Relaxed structures: amorphous SiO2/HfO2 with an oxide layer of 50% Ba and 50% Na

Each slab has the added oxide between SiO2 below and HfO2 above. Learned potentials melted, quenched and relaxed it. DFT then relaxed only its middle, for up to 12 steps.

A slab (Ba4Hf24Na4O102Si24), relaxed in r2SCAN:
158
Lattice="10.5 0 0 0 10.5 0 0 0 29" pbc="T T F"
O 8.751 1.072 5.296
O 0.899 1.515 5.412
O 9.747 3.645 5.503
O 7.981 8.925 5.573
O 6.188 0.344 5.773
O 3.649 1.097 5.827
O 9.071 6.394 5.78
Si 9.928 2.061 5.883
Si 7.746 10.481 6.013
O 7.373 4.471 6.152
Si 8.949 4.845 6.285
Si 2.13 1.106 6.411
Si 8.864 7.868 6.455
O 10.311 8.581 6.534
Si 5.07 1.144 6.626
O 5.533 2.681 6.792
O 1.906 10.106 6.987
Si 6.373 3.944 7.302
O 9.815 1.931 7.512
O 2.064 2.247 7.544
O 8.029 0.079 7.619
O 5.334 5.141 7.643
Si 0.784 9.171 7.671
O 9.45 4.824 7.842
O 8.181 7.773 7.94
O 4.922 0.519 8.126
O 1.421 7.861 8.356
Si 9.256 0.728 8.451
O 7.304 3.575 8.596
O 10.433 10.126 8.683
O 3.167 4.187 8.793
Si 4.35 5.271 8.912
Si 2.384 2.801 9.008
O 3.718 6.763 8.991
Si 8.525 4.516 9.134
O 3.319 9.415 9.315
Si 2.697 7.933 9.395
Si 4.132 0.31 9.491
Si 7.951 7.524 9.557
O 3.226 1.624 9.746
O 7.991 5.917 9.724
O 8.709 1.208 9.855
O 1.175 3.075 10.031
O 5.204 4.744 10.172
O 9.317 3.898 10.361
O 6.595 7.878 10.431
O 9.18 8.198 10.368
O 5.181 0.216 10.711
O 2.327 7.683 10.958
Si 0.12 3.415 11.208
Si 8.75 1.223 11.45
O 0.669 9.577 11.535
Si 5.609 4.851 11.706
Si 9.708 8.895 11.761
O 7.386 1.895 11.993
O 10.061 2.044 11.959
Si 6.162 7.601 12.04
O 7.201 4.572 12.062
O 5.07 6.311 12.131
Si 2.027 8.872 12.094
O 3.058 10.123 12.064
O 8.735 10.215 12.056
Na 9.033 5.975 12.167
Si 4.662 10.328 12.202
O 0.526 4.461 12.331
O 5.187 3.521 12.593
Na 2.277 5.925 12.643
O 5.262 8.846 12.56
Si 6.824 3.145 12.874
O 9.851 7.888 12.95
O 7.289 7.283 13.072
O 5.053 0.761 13.397
O 2.12 8.121 13.493
Na 3.954 2.337 14.276
O 7.339 3.058 14.351
Ba 7.318 0.198 14.455
O 2.872 4.13 14.808
Na 7.121 5.619 14.754
Ba 0.169 3.821 15.01
Ba 0.143 8.373 15.278
Ba 3.9 8.7 15.306
O 2.065 0.062 15.809
O 4.943 5.82 15.787
O 9.186 5.78 15.791
Si 3.432 5.17 15.853
O 2.227 6.299 16.043
O 9.185 10.458 16.116
O 5.622 10.291 16.271
Hf 2.013 0.798 17.541
O 0.27 2.095 17.544
O 7.183 4.564 17.541
O 3.538 4.657 17.469
O 3.781 2.01 17.595
O 0.345 4.736 17.679
Hf 8.96 5.765 17.692
O 7.187 7.133 17.689
O 7.267 1.61 17.836
O 0.169 7.293 17.809
Hf 5.33 0.627 17.944
Hf 9.221 0.673 17.873
Hf 5.534 5.795 17.854
O 3.839 7.227 17.889
Hf 1.889 6.05 18.075
O 3.432 10.016 18.287
O 0.589 10.088 18.358
O 8.73 9.513 18.968
Hf 7.238 3.182 19.141
O 5.734 9.518 19.148
Hf 3.679 3.232 19.237
Hf 0.273 3.314 19.237
O 5.415 4.331 19.258
O 8.963 4.297 19.256
Hf 7.253 8.225 19.351
Hf 0.044 8.499 19.378
Hf 3.928 8.465 19.386
O 2.043 4.494 19.472
O 1.997 1.929 19.648
O 5.426 1.892 19.709
O 9.098 1.877 19.694
O 5.524 7.024 19.722
O 8.987 7.08 19.724
O 1.968 7.523 19.677
O 0.243 0.102 21.321
O 3.744 0.097 21.319
O 7.248 0.096 21.32
O 3.743 5.345 21.324
O 7.244 5.346 21.321
O 0.251 5.353 21.326
O 0.246 2.63 21.512
O 3.745 2.623 21.516
O 7.247 2.622 21.515
O 0.247 7.878 21.515
O 3.746 7.872 21.518
O 7.247 7.872 21.516
Hf 1.994 1.511 21.802
Hf 5.495 1.51 21.803
Hf 8.998 1.51 21.805
Hf 1.996 6.76 21.81
Hf 5.496 6.759 21.807
Hf 8.998 6.761 21.806
Hf 0.247 4.096 22.907
Hf 3.745 4.094 22.907
Hf 7.247 4.094 22.905
Hf 0.247 9.348 22.905
Hf 3.747 9.346 22.904
Hf 7.248 9.345 22.904
O 1.994 0.14 23.274
O 5.496 0.138 23.276
O 8.994 0.139 23.28
O 1.994 2.946 23.331
O 5.496 2.946 23.329
O 8.998 2.947 23.333
O 1.996 5.389 23.286
O 5.494 5.387 23.279
O 8.993 5.388 23.277
O 1.996 8.2 23.334
O 5.497 8.197 23.33
O 8.998 8.197 23.332

A slab (Ba4Hf24Na4O102Si24), relaxed in r2SCAN:
158
Lattice="10.5 0 0 0 10.5 0 0 0 29" pbc="T T F"
O 8.5 3.417 5.003
O 6.526 1.433 5.521
Si 7.221 2.867 5.922
O 3.839 0.305 6.091
O 5.876 3.805 6.135
Si 9.366 3.855 6.392
Si 5.399 0.698 6.487
O 9.153 5.465 6.545
O 0.466 3.497 6.612
O 6.089 9.77 6.755
O 1.533 9.385 6.942
Si 2.679 0.043 7.238
O 3.312 3.668 7.235
O 8.234 2.994 7.274
O 7.688 7.738 7.333
Si 4.943 3.433 7.446
O 1.906 1.447 7.47
Si 1.785 3.06 7.537
O 5.182 1.82 7.678
Si 8.811 6.591 7.665
O 10.291 7.312 7.858
Si 6.584 8.789 7.922
Si 1.046 8.331 8.121
O 5.242 8.067 8.545
O 5.672 4.279 8.625
O 2.461 7.602 8.564
O 3.459 9.999 8.584
O 8.081 5.749 8.863
O 1.367 3.552 9.034
O 7.314 9.8 8.971
Si 3.756 8.474 9.116
Na 7.55 2.049 9.291
O 0.505 9.265 9.335
O 10.497 1.274 9.496
O 9.311 3.437 9.514
Si 0.219 2.831 9.94
Si 8.704 4.857 10.124
Si 5.782 4.523 10.229
Si 0.036 10.396 10.341
O 7.284 4.089 10.646
O 5.594 6.077 10.59
Si 7.528 9.714 10.589
O 3.765 8.422 10.738
O 4.63 3.626 10.893
O 9.9 5.513 10.853
O 7.106 8.227 10.885
O 9.056 10.064 10.916
O 6.659 0.312 11.423
O 0.545 2.778 11.543
O 0.971 0.133 11.631
Si 6.456 6.971 11.637
O 2.916 1.823 11.771
Si 4 2.951 12.241
O 7.668 6.169 12.244
Si 1.413 1.561 12.275
Si 4.006 8.414 12.37
Na 0.775 5.072 12.455
O 5.378 7.512 12.706
O 4.558 9.923 12.749
Si 5.726 0.524 12.779
O 5.219 2.04 12.841
O 3.386 3.944 13.296
O 2.978 7.809 13.399
Si 8.143 5.983 13.82
O 1.11 1.609 13.866
O 9.538 5.189 13.941
Na 4.439 5.741 13.991
O 6.613 0.388 14.148
O 6.803 5.082 14.271
Na 8.588 9.612 14.368
O 8.235 7.427 14.505
O 0.263 9.679 14.695
O 2.876 0.05 15.03
Si 1.306 0.309 15.029
Ba 0.154 7.226 15.409
O 6.67 2.778 15.511
Ba 9.937 3.232 15.646
Si 6.665 1.152 15.661
Ba 4.294 8.707 15.725
Ba 3.363 2.775 15.824
Si 6.65 4.435 15.771
O 8.07 0.596 16.231
O 1.37 4.972 16.244
O 5.176 4.963 16.237
O 8.062 4.88 16.443
O 5.354 0.701 16.481
O 0.989 1.064 16.472
O 3.211 6.668 17.898
O 10.067 6.559 17.989
O 10.206 9.285 17.99
O 3.212 1.379 18.146
O 6.534 9.255 18.063
O 3.155 9.416 18.088
O 6.517 4.013 18.215
O 10.149 4.043 18.16
O 3.19 4.088 18.157
Hf 1.446 5.353 18.163
O 6.652 6.536 18.15
Hf 8.392 10.383 18.176
Hf 1.385 0.232 18.391
Hf 4.881 5.426 18.364
Hf 8.376 5.36 18.424
Hf 4.964 0.242 18.562
O 9.749 1.262 18.694
O 6.951 1.193 18.795
Hf 3.117 8.002 19.582
Hf 6.632 7.956 19.643
Hf 10.165 7.961 19.588
Hf 3.136 2.776 19.687
Hf 10.268 2.864 19.735
O 1.409 6.881 19.712
O 1.426 1.632 19.85
Hf 6.501 2.853 19.763
O 8.419 6.822 19.915
O 4.841 6.89 19.853
O 4.835 1.658 20.006
O 8.389 9.387 20.034
O 8.38 3.913 20.091
O 1.412 4.154 20.091
O 4.851 4.194 20.141
O 1.364 9.412 20.069
O 4.894 9.411 20.123
O 3.131 2.989 21.799
O 6.628 2.993 21.802
O 10.133 2.997 21.797
O 3.132 8.241 21.79
O 6.632 8.245 21.794
O 10.132 8.247 21.798
O 3.134 0.268 21.992
O 6.634 0.272 21.987
O 10.133 0.273 21.984
O 3.132 5.515 21.986
O 6.633 5.52 21.989
O 10.131 5.524 21.995
Hf 1.379 4.405 22.281
Hf 4.882 4.4 22.28
Hf 8.383 4.407 22.282
Hf 1.382 9.655 22.276
Hf 4.884 9.654 22.276
Hf 8.383 9.656 22.277
Hf 3.133 1.738 23.383
Hf 6.633 1.738 23.382
Hf 10.134 1.74 23.379
Hf 3.133 6.989 23.374
Hf 6.633 6.991 23.377
Hf 10.133 6.994 23.383
O 1.385 8.284 23.749
O 4.882 8.283 23.748
O 1.381 0.59 23.805
O 4.886 0.591 23.804
O 8.384 0.59 23.805
O 1.379 3.032 23.755
O 4.878 3.033 23.759
O 8.384 3.032 23.753
O 1.385 5.843 23.806
O 4.883 5.842 23.8
O 8.38 5.844 23.811
O 8.382 8.285 23.75

A slab (Ba4Hf24Na4O102Si24), relaxed in r2SCAN:
158
Lattice="10.5 0 0 0 10.5 0 0 0 29" pbc="T T F"
O 8.848 3.365 5.33
O 1.021 2.878 5.351
O 9.662 0.844 5.481
O 3.728 3.622 5.516
O 1.872 5.429 5.537
O 8.934 8.699 5.478
O 8.555 5.945 5.56
O 5.6 1.878 5.819
O 6.349 4.383 5.812
Si 10.038 2.383 5.87
Si 2.183 3.877 5.946
Si 7.954 4.515 6.077
O 3.03 7.819 6.165
Si 8.817 10.15 6.213
Si 5.149 3.364 6.264
Si 9.135 7.288 6.279
O 4.617 9.996 6.333
O 7.244 10.468 6.33
Si 1.817 6.752 6.493
O 0.26 7.228 6.457
Si 5.798 0.552 6.709
Si 4.233 8.568 7
O 5.679 7.827 7.195
O 10.024 2.492 7.498
O 2.139 3.711 7.567
O 8.223 7.359 7.638
O 8.171 4.303 7.692
O 9.385 9.998 7.714
O 4.959 3.397 7.892
O 2.187 6.271 8.004
O 5.723 0.973 8.291
Si 9.48 3.697 8.44
Si 6.803 7.678 8.364
O 0.044 4.913 8.543
O 3.749 8.803 8.514
O 1.15 9.013 8.511
Si 1.66 4.864 8.599
Si 10.202 9.527 8.995
O 3.117 0.532 9.22
O 6.953 9.069 9.238
Si 5.06 4.239 9.255
Si 2.51 9.474 9.295
Si 4.716 0.686 9.532
O 4.07 5.351 9.534
O 6.429 6.53 9.464
O 9.082 3.161 9.872
O 9.347 8.47 9.909
O 1.883 4.151 10.037
O 0.057 0.224 10.083
O 5.993 3.536 10.339
Si 7.933 8.977 10.594
O 2.427 8.949 10.793
O 5.126 0.753 11.002
Si 5.957 6.863 11.04
O 4.492 7.49 11.19
O 1.903 6.406 11.282
Si 9.376 3.426 11.433
O 8.362 10.332 11.392
Si 1.595 4.811 11.488
O 7.091 7.944 11.502
Si 9.958 0.374 11.624
Si 2.932 7.622 11.609
O 10.45 4.595 11.744
Si 6.368 3.96 11.933
O 9.816 1.98 12.013
O 6.079 5.558 11.966
O 7.978 3.789 12.125
O 2.331 4.099 12.679
O 0.207 10.285 12.877
O 5.666 3.088 13.042
Ba 3.439 1.902 13.192
O 2.763 7.927 13.15
O 8.453 8.307 13.843
Ba 7.617 1.207 13.967
O 5.063 8.122 14.479
Si 3.439 8.067 14.672
Ba 0.28 8.33 14.699
Ba 0.953 4.593 14.94
Hf 7.023 8.069 15.016
O 2.857 9.516 15.126
Na 1.303 0.794 15.373
O 2.507 2.775 15.39
O 2.757 6.74 15.361
O 7.966 2.924 15.554
Na 6.04 4.418 15.64
O 7.159 9.896 15.839
O 7.308 6.359 15.91
Na 4.874 10.002 16.188
O 4.369 1.397 17.246
O 1.154 7.877 17.16
O 9.513 1.071 17.25
O 1.663 4.688 17.297
O 9.522 4.705 17.334
O 4.2 4.758 17.301
O 4.085 8.023 17.346
O 1.653 1.242 17.417
Hf 2.854 2.838 17.439
O 8.892 8.17 17.411
Hf 8.363 2.893 17.47
Hf 2.678 6.505 17.557
Na 2.613 9.771 17.564
Hf 8.103 10.128 17.729
Hf 8.088 6.184 17.773
O 6.981 4.319 18.005
O 7.107 1.491 18.249
O 6.304 9.651 18.45
O 6.447 6.653 18.828
Hf 0.363 1.153 18.949
Hf 5.266 4.811 18.947
Hf 0.1 8.147 18.894
Hf 5.268 1.046 18.951
Hf 0.348 4.63 18.983
Hf 5.091 8.179 19.023
O 1.52 2.964 19.167
O 1.337 6.438 19.18
O 1.125 9.815 19.174
O 9.429 2.92 19.344
O 4.353 2.94 19.361
O 3.946 6.387 19.421
O 9.291 6.372 19.425
O 9.139 9.926 19.43
O 4.049 9.954 19.492
O 5.22 1.172 21.107
O 10.467 1.169 21.088
O 5.218 4.67 21.106
O 10.468 4.664 21.091
O 5.221 8.166 21.106
O 10.468 8.17 21.089
O 2.692 1.168 21.294
O 7.939 1.165 21.291
O 2.694 4.664 21.297
O 7.939 4.667 21.285
O 2.695 8.169 21.296
O 7.94 8.165 21.282
Hf 3.81 2.916 21.593
Hf 9.057 2.917 21.569
Hf 3.811 6.417 21.59
Hf 9.058 6.416 21.569
Hf 3.808 9.919 21.589
Hf 9.056 9.915 21.568
Hf 1.216 1.166 22.677
Hf 6.475 1.164 22.689
Hf 1.22 4.663 22.679
Hf 6.475 4.665 22.686
Hf 1.219 8.167 22.677
Hf 6.477 8.163 22.684
O 10.425 2.915 23.044
O 10.426 6.417 23.044
O 10.424 9.921 23.043
O 2.367 2.913 23.114
O 5.181 2.92 23.066
O 7.623 2.917 23.102
O 2.366 6.416 23.106
O 5.179 6.417 23.066
O 7.624 6.416 23.1
O 2.365 9.916 23.11
O 5.179 9.919 23.061
O 7.623 9.91 23.102

A slab (Ba4Hf24Na4O102Si24), relaxed in r2SCAN:
158
Lattice="10.5 0 0 0 10.5 0 0 0 29" pbc="T T F"
O 0.013 8.662 5.246
O 0.058 4.29 5.254
O 8.322 10.027 5.325
O 9.067 2.102 5.363
O 1.52 6.485 5.497
O 8.272 7.332 5.52
O 6.614 1.457 5.644
O 2.605 4.09 5.619
O 2.578 8.879 5.586
O 8.034 4.657 5.716
Si 9.26 3.594 5.923
Si 9.034 8.709 5.896
Si 8.101 0.973 5.999
Si 1.323 4.971 5.994
Si 1.286 8.006 5.974
O 4.821 10.1 6.009
O 4.25 2.17 6.103
O 4.728 7.453 6.14
O 4.949 4.838 6.442
Si 3.943 8.838 6.436
Si 5.319 1.043 6.499
Si 3.852 3.66 6.532
Si 8.076 6.075 6.523
Si 5.199 6.271 7.146
O 6.773 6.34 7.407
O 9.481 3.463 7.54
O 9.126 8.83 7.52
O 8.233 0.871 7.622
O 1.112 4.947 7.622
O 9.29 6.03 7.605
O 1.049 8.034 7.587
O 3.565 8.89 8.015
O 5.707 0.946 8.089
O 3.523 3.583 8.092
Si 10.117 4.784 8.244
Si 10.39 8.672 8.523
O 4.507 6.543 8.594
Si 7.152 0.854 8.841
O 1.491 1.993 8.868
Si 1.995 3.608 9.03
O 0.278 10.173 9.018
Si 3.823 7.876 9.274
O 7.188 9.915 9.53
O 0.296 4.218 9.6
O 9.955 7.721 9.738
Si 1.252 0.683 9.817
O 7.474 2.007 9.926
O 2.618 7.192 10.112
O 5.047 8.403 10.152
O 2.676 4.371 10.294
O 2.5 10.288 10.418
Ba 6.222 5.201 10.562
Si 6.453 9.04 10.656
O 7.479 7.785 10.85
Si 2.726 5.859 11.131
Si 9.109 7.603 11.138
O 0.891 1.255 11.335
Si 7.322 2.391 11.563
O 9.116 6.055 11.55
O 5.735 2.769 11.719
O 8.311 3.69 11.736
O 4.19 5.815 11.771
Si 2.149 0.299 12.005
Na 0.412 3.549 12.005
O 6.058 9.739 12
O 9.645 8.719 12.133
O 1.557 5.801 12.193
O 3.393 1.169 12.497
O 7.562 1.265 12.646
Na 3.637 3.477 12.554
Si 8.559 5.045 12.765
O 1.498 9.653 12.922
Hf 5.421 0.907 13.04
O 7.088 5.493 13.203
Ba 5.236 7.588 13.537
Si 0.052 8.997 13.512
O 9.78 4.749 13.736
O 1.976 3.744 14.052
O 0.263 7.529 14.157
Hf 1.258 5.802 14.251
O 4.7 10.007 14.25
O 9.838 9.916 14.558
O 5.759 1.854 14.734
O 2.91 6.825 14.752
Ba 8.839 1.547 15.281
Si 1.719 3.309 15.624
Ba 5.752 4.474 15.814
Hf 5.084 0.334 16.048
O 0.656 2.203 16.003
O 5.297 7.243 15.991
O 1.206 4.826 16.146
O 3.159 2.997 16.366
Na 9.897 8.054 16.384
O 6.535 9.715 16.53
Hf 3.347 7.637 16.592
O 7.682 6.245 16.782
O 3.63 9.762 17.014
O 1.465 7.407 17.224
O 7.596 3.516 17.344
Hf 6.658 7.809 17.441
O 5.314 1.779 17.547
O 3.497 5.687 17.48
O 8.654 0.955 17.949
Hf 1.343 5.628 18.146
O 8.448 8.511 18.14
Na 0.529 1.675 18.329
Hf 3.545 2.781 18.335
O 9.937 5.505 18.368
Hf 8.04 5.185 18.508
O 4.531 7.975 18.486
Hf 7.119 1.978 18.628
O 6.358 6.348 18.944
Hf 4.184 9.928 19.1
O 3.033 1.077 19.179
O 1.902 3.726 19.163
O 4.884 3.948 19.15
Hf 4.355 6.024 19.252
Hf 9.066 9.948 19.314
O 6.032 0.155 19.435
O 0.447 10.132 19.559
O 7.454 3.621 19.831
O 2.323 6.445 19.844
O 8.176 1.133 20.496
O 3.192 9.452 20.773
O 0.224 1.855 20.855
O 0.02 5.114 21.002
O 8.178 6.14 21.001
O 4.761 5.354 21.117
O 8.35 8.971 21.056
O 5.665 8.729 21.198
Hf 1.554 0.178 21.398
Hf 1.269 3.523 21.362
Hf 6.253 3.836 21.383
Hf 6.695 0.074 21.465
O 5.558 1.914 21.538
Hf 1.161 6.785 21.62
O 0.703 8.754 21.734
O 2.581 2.074 21.89
Hf 6.832 7.258 22.145
Hf 9.252 1.759 22.308
O 7.886 3.254 22.43
O 2.197 4.98 22.369
Hf 9.041 5.067 22.525
Hf 4.04 8.894 22.601
O 6.763 5.33 22.832
O 2.744 7.308 22.827
Hf 9.425 9.038 22.767
O 0.073 0.31 22.919
Hf 4.051 5.567 22.932
O 8.075 0.216 22.974
Hf 4.167 1.665 22.971
O 10.349 3.448 22.951
O 10.124 6.727 23.011
O 2.846 10.457 23.131
O 5.359 10.475 23.091
O 4.498 3.615 23.446
O 5.129 7.28 23.365
O 7.891 8.016 23.538

A slab (Ba4Hf24Na4O102Si24), relaxed in r2SCAN:
158
Lattice="10.5 0 0 0 10.5 0 0 0 29" pbc="T T F"
O 4.976 3.59 5.338
O 7.311 4.863 5.39
O 5.118 6.359 5.399
O 5.819 0.955 5.54
O 6.064 8.851 5.451
O 8.697 2.614 5.644
O 8.28 0.032 5.671
O 0.345 1.408 5.717
O 3.318 1.573 5.817
Si 5.746 4.946 5.855
Si 4.845 2.131 6.09
O 9.864 5.05 6.148
Si 5.002 7.804 6.128
O 3.46 8.271 6.054
Si 6.719 10.214 6.075
Si 9.296 1.217 6.22
Si 8.514 4.124 6.202
Si 1.825 1.175 6.395
O 1.703 10.051 6.4
O 1.164 7.209 6.606
Si 2.095 8.552 6.88
Si 0.31 5.913 7.179
O 5.679 4.941 7.487
O 5.481 2.404 7.6
O 1.847 2.175 7.683
O 7.958 3.794 7.699
O 5.318 7.782 7.728
O 6.62 9.999 7.713
O 9.252 0.925 7.85
O 1.253 4.799 7.912
Si 6.4 3.652 8.171
O 9.771 6.56 8.205
O 2.117 8.838 8.479
Si 1.799 3.466 8.661
Si 5.643 9.071 8.662
O 8.858 8.914 8.879
O 4.357 10.012 8.98
Si 9.395 10.462 9.168
O 3.151 3.87 9.521
Na 5.155 6.118 9.49
Si 9.399 7.475 9.48
O 0.419 0.245 9.644
Si 2.809 9.883 9.558
O 6.311 3.832 9.717
O 0.725 2.939 9.767
O 2.632 0.952 9.94
O 6.074 8.478 10.086
O 0.264 7.625 10.329
O 8.298 6.697 10.373
O 8.616 0.26 10.579
Si 1.212 1.569 10.581
O 2.341 9.195 10.956
Si 3.27 3.686 11.176
Si 6.341 3.688 11.326
O 4.349 7.122 11.437
Si 1.042 8.39 11.518
O 4.784 3.305 11.642
O 2.279 2.535 11.702
Si 5.541 8.29 11.673
O 7.421 2.597 11.75
O 6.678 5.175 11.815
Si 9.525 0.216 11.949
O 0.176 1.38 11.873
O 2.831 5.072 11.89
Si 7.806 6.384 11.929
O 10.392 9.337 12.227
O 6.862 7.635 12.382
Si 3.233 6.553 12.536
O 1.754 7.318 12.497
O 4.984 9.483 12.503
Na 4.12 0.99 12.596
O 8.958 6.015 12.935
Ba 0.26 4.045 13.097
O 8.511 0.576 13.151
Si 7.668 2.018 13.303
O 6.156 1.76 13.775
O 3.775 6.542 14.006
O 8.549 3.054 14.105
O 3.588 0.891 14.943
Ba 4.646 8.785 15.16
Hf 5.158 1.843 15.511
O 0.733 4.267 15.495
Ba 8.239 5.302 15.455
Na 3.619 5.186 15.766
O 5.757 3.787 15.941
Na 8.151 9.4 16.062
O 6.306 0.387 16.168
O 6.791 7.505 16.222
Ba 1.412 0.5 16.587
O 2.452 2.711 17.321
O 2.593 8.705 17.324
Hf 0.931 4.023 17.389
O 10.15 2.388 17.534
O 2.21 5.754 17.543
O 10.228 8.877 17.491
O 10.116 5.834 17.615
O 4.845 2.032 17.677
O 4.819 5.685 17.75
Hf 5.919 3.89 17.939
O 5.276 9.127 17.933
Hf 1.146 7.418 17.969
Hf 6.202 7.222 18.063
Hf 6.175 0.525 18.193
O 7.378 5.278 18.173
O 8.07 0.035 18.416
O 7.228 2.438 18.596
O 2.53 0.406 19.005
O 7.846 7.643 19.131
Hf 9.125 2.052 19.151
Hf 3.293 2.261 19.166
Hf 3.595 9.164 19.177
Hf 9.259 9.173 19.228
Hf 3.413 5.642 19.296
Hf 8.996 5.803 19.254
O 2.215 3.982 19.493
O 2.376 7.46 19.554
O 4.807 3.886 19.663
O 9.799 3.944 19.677
O 10.318 7.388 19.723
O 4.965 0.399 19.787
O 10.195 0.42 19.779
O 4.898 7.347 19.754
O 3.708 2.167 21.39
O 8.96 2.162 21.389
O 3.711 5.659 21.384
O 8.958 5.664 21.384
O 3.708 9.176 21.382
O 8.957 9.175 21.381
O 0.984 2.165 21.588
O 6.234 2.161 21.578
O 0.981 5.662 21.582
O 6.232 5.657 21.585
O 0.982 9.166 21.578
O 6.231 9.161 21.582
Hf 5.115 0.412 21.87
Hf 10.365 0.414 21.873
Hf 5.116 3.908 21.875
Hf 10.367 3.911 21.876
Hf 5.121 7.41 21.872
Hf 10.369 7.414 21.869
Hf 2.452 2.163 22.976
Hf 7.699 2.159 22.971
Hf 2.454 5.662 22.967
Hf 7.704 5.658 22.97
Hf 2.453 9.166 22.966
Hf 7.704 9.163 22.967
O 3.742 0.414 23.344
O 8.991 0.411 23.346
O 3.744 3.913 23.348
O 8.991 3.913 23.344
O 3.745 7.415 23.337
O 8.996 7.415 23.338
O 1.3 0.411 23.399
O 6.548 0.412 23.396
O 1.303 3.916 23.402
O 6.551 3.907 23.4
O 1.306 7.414 23.39
O 6.557 7.409 23.396

A slab (Ba4Hf24Na4O102Si24), relaxed in r2SCAN:
158
Lattice="10.5 0 0 0 10.5 0 0 0 30" pbc="T T F"
O 4.485 0.013 5.292
O 4.401 7.62 5.355
O 4.502 2.638 5.839
O 2.312 8.982 5.932
Si 3.951 9.093 5.891
O 3.802 5.15 6.034
Si 5.057 1.201 6.289
O 6.688 1.162 6.454
Si 4.222 6.594 6.636
O 2.048 3.235 6.667
Si 3.596 3.694 6.683
O 0.42 6.954 7.069
Si 1.615 8.083 7.142
O 8.996 0.065 7.341
O 10.227 4.294 7.292
O 5.656 6.439 7.378
O 4.698 9.013 7.355
O 8.428 6.353 7.568
O 2.917 7.122 7.55
Si 7.608 0.792 7.77
O 4.47 0.941 7.807
Si 0.862 3.185 7.767
Si 9.959 5.845 7.808
O 0.477 1.61 7.95
O 0.916 9.347 7.943
Si 10.395 0.1 8.204
O 4.059 3.789 8.23
Si 6.963 6.134 8.27
Si 5.059 10.08 8.503
O 8.03 2.126 8.642
O 6.933 4.547 8.561
O 6.671 10.283 8.669
O 1.39 3.783 9.194
Na 2.512 1.02 9.425
O 6.901 7.278 9.4
Si 7.283 3.276 9.539
O 10.127 5.849 9.456
O 10.271 0.151 9.82
O 5.785 2.535 9.843
Si 4.507 3.53 9.752
O 4.36 9.883 9.936
O 4.987 4.915 10.397
O 10.287 8.182 10.421
O 3.269 2.817 10.585
O 3.561 7.43 10.648
Si 1.948 3.878 10.717
O 1.996 9.638 10.719
O 7.959 3.564 10.91
Si 9.932 6.665 10.854
Si 0.373 9.579 10.887
O 2.621 5.27 11.006
Si 7.017 7.571 11
Si 3.468 8.97 11.01
Si 4.193 6.037 11.325
O 8.398 6.678 11.437
O 7.242 9.054 11.503
O 0.821 3.298 11.72
O 5.757 6.834 11.681
O 0.419 6.289 12.066
Ba 6.527 0.9 12.251
O 10.447 9.961 12.377
O 9.108 1.732 12.524
O 3.942 9.284 12.507
Si 10.226 2.95 12.896
O 4.209 5.489 12.881
Ba 6.94 4.674 12.979
Si 9.941 0.592 13.428
O 1.764 8.135 13.428
Na 8.511 8.306 13.357
Si 0.943 6.714 13.576
O 9.594 4.161 13.675
O 0.553 1.76 13.808
Si 3.183 8.818 13.96
O 2.039 5.668 14.227
O 5.999 2.455 14.372
Si 3.679 5.887 14.367
O 10.131 6.817 14.486
O 3.976 7.495 14.593
O 9.12 10.399 14.571
O 3.245 10.097 14.854
O 7.331 8.49 15.219
Ba 2.53 2.62 15.403
O 4.455 4.93 15.382
O 7.488 4.926 15.476
Hf 9.434 5.21 15.733
Ba 5.664 10.347 16.047
Hf 6.015 3.439 16.15
O 0.216 3.7 16.149
Na 6.117 6.802 16.266
Hf 8.896 8.961 16.316
Na 9.551 1.615 16.38
O 0.005 10.103 16.936
O 4.562 2.177 16.958
O 7.525 2.446 16.971
O 9.396 7.107 16.964
O 7.798 9.843 17.647
O 1.92 5.38 17.703
O 9.147 4.73 17.753
O 1.902 2.146 17.851
O 6.012 4.351 18.119
Hf 0.667 3.913 18.224
O 2.927 10.073 18.285
O 6.961 6.983 18.376
O 4.164 7.363 18.439
O 5.435 0.048 18.576
Hf 3.681 1.482 18.642
Hf 0.941 10.097 18.66
Hf 7.807 3.335 18.775
Hf 8.837 6.491 18.842
Hf 2.377 6.6 19.171
O 9.697 2.66 19.309
O 1.067 8.268 19.341
Hf 5.76 5.849 19.49
O 0.176 5.694 19.63
Hf 4.431 9.027 19.579
Hf 7.297 10.344 19.559
O 6.972 1.881 19.877
O 7.734 5.036 19.933
O 3.772 5.335 19.939
O 9.33 10.063 19.852
O 1.523 3.512 20.029
O 4.225 2.703 20.185
O 1.257 0.685 20.381
O 6.332 8.696 20.361
O 3.888 0.204 20.591
O 9.067 7.482 20.72
O 3.298 7.879 20.896
Hf 0.211 2.335 21.11
Hf 2.959 4.051 21.338
Hf 5.607 2.19 21.597
Hf 10.337 5.884 21.642
O 6.073 6.245 21.558
Hf 10.191 9.341 21.586
O 6.39 0.27 21.746
O 1.845 5.641 21.891
Hf 2.748 0.549 22.126
O 9.938 3.974 22.172
Hf 7.611 7.593 22.208
O 9.897 0.806 22.269
O 1.996 2.478 22.298
O 4.63 4.101 22.4
O 1.463 9.605 22.43
O 7.418 2.681 22.464
O 0.376 7.515 22.678
Hf 2.468 7.673 22.681
O 8.553 9.272 22.825
O 8.674 6.015 22.914
O 4.465 1.292 22.95
Hf 8.186 0.93 23.384
Hf 5.272 5.815 23.423
O 3.585 9.406 23.382
Hf 5.504 9.857 23.363
O 6.07 7.885 23.534
Hf 8.31 4.057 23.599
O 3.518 6.546 23.926
O 6.656 4.816 24.398
O 8.909 2.402 24.503
O 6.744 0.238 24.554
